Relaxed surfaces of SiAl3Ni4 (P21)

Miller indices refer to the conventional cell with roughly a = 9.1 Å, b = 4.5 Å, c = 4.5 Å, beta = 90.3°. A slab's termination, or an adsorbate's site, needn't be the most stable one. Unless it was free, the lattice is the bulk crystal's, which may come from another functional.

A (100) slab (6 Al, 8 Ni and 2 Si atoms), relaxed in RPBE:
16
Lattice="4.6188 0 0 0 4.6364 0 0 0 21.9171" pbc="T T F"
Al 1.702 0.749 7.117
Ni 4.025 1.689 7.282
Si 4.123 3.952 7.825
Ni 1.78 3.054 7.931
Ni 2.795 0.594 9.354
Al 0.462 1.6 9.443
Al 2.758 2.961 10.206
Ni 0.468 3.946 10.196
Al 1.861 0.643 11.711
Ni 4.151 1.627 11.721
Al 4.157 3.918 12.474
Ni 1.824 2.912 12.563
Ni 2.839 0.736 13.987
Si 0.495 1.634 14.092
Ni 0.594 4.007 14.635
Al 2.917 3.067 14.8

A (100) slab with Cl added as an adsorbate (12 Al, 1 Cl, 16 Ni and 4 Si atoms), relaxed in RPBE with the first 16 atoms held:
33
Lattice="4.6188 4.6364 0 -4.6188 4.6364 0 0 0 21.9171" pbc="T T F"
Al -2.917 5.385 5.867
Al 1.702 5.385 5.867
Ni -0.594 1.689 6.032
Ni -0.594 6.325 6.032
Si -0.495 3.952 6.575
Si -0.495 8.588 6.575
Ni -2.839 3.054 6.681
Ni 1.78 3.054 6.681
Ni -1.824 5.231 8.104
Ni 2.795 5.231 8.104
Al 0.462 1.6 8.193
Al 0.462 6.236 8.193
Ni 0.468 3.946 8.946
Ni 0.468 8.582 8.946
Al -1.861 2.961 8.956
Al 2.758 2.961 8.956
Ni -0.464 1.623 10.448
Al 1.868 5.266 10.447
Al -2.748 5.281 10.458
Ni -0.463 6.251 10.462
Al -0.451 8.529 11.237
Ni -2.785 2.901 11.307
Al -0.426 3.909 11.264
Ni 1.861 2.915 11.411
Ni -1.786 5.37 12.719
Ni 2.842 5.35 12.677
Si 0.462 1.591 12.776
Si 0.472 6.241 12.819
Ni 0.619 8.63 13.373
Al -1.711 3.045 13.544
Ni 0.575 3.975 13.472
Al 2.96 3.064 13.716
Cl 1.842 3.333 15.628

A (100) slab with OH added as an adsorbate (12 Al, 1 H, 16 Ni, 1 O and 4 Si atoms), relaxed in RPBE with the first 16 atoms held:
34
Lattice="4.6188 4.6364 0 -4.6188 4.6364 0 0 0 21.9171" pbc="T T F"
Al -2.917 5.385 5.867
Al 1.702 5.385 5.867
Ni -0.594 1.689 6.032
Ni -0.594 6.325 6.032
Si -0.495 3.952 6.575
Si -0.495 8.588 6.575
Ni -2.839 3.054 6.681
Ni 1.78 3.054 6.681
Ni -1.824 5.231 8.104
Ni 2.795 5.231 8.104
Al 0.462 1.6 8.193
Al 0.462 6.236 8.193
Ni 0.468 3.946 8.946
Ni 0.468 8.582 8.946
Al -1.861 2.961 8.956
Al 2.758 2.961 8.956
Ni -0.465 1.624 10.449
Al 1.867 5.265 10.446
Al -2.747 5.281 10.46
Ni -0.463 6.252 10.463
Al -0.453 8.528 11.236
Ni -2.786 2.902 11.304
Al -0.427 3.911 11.265
Ni 1.865 2.916 11.415
Ni -1.783 5.378 12.724
Ni 2.841 5.353 12.673
Si 0.456 1.596 12.766
Si 0.479 6.246 12.822
Ni 0.625 8.643 13.367
Al -1.715 3.047 13.542
Ni 0.565 3.977 13.474
Al 2.974 3.075 13.733
O 1.99 3.304 15.216
H 1.616 2.524 15.655
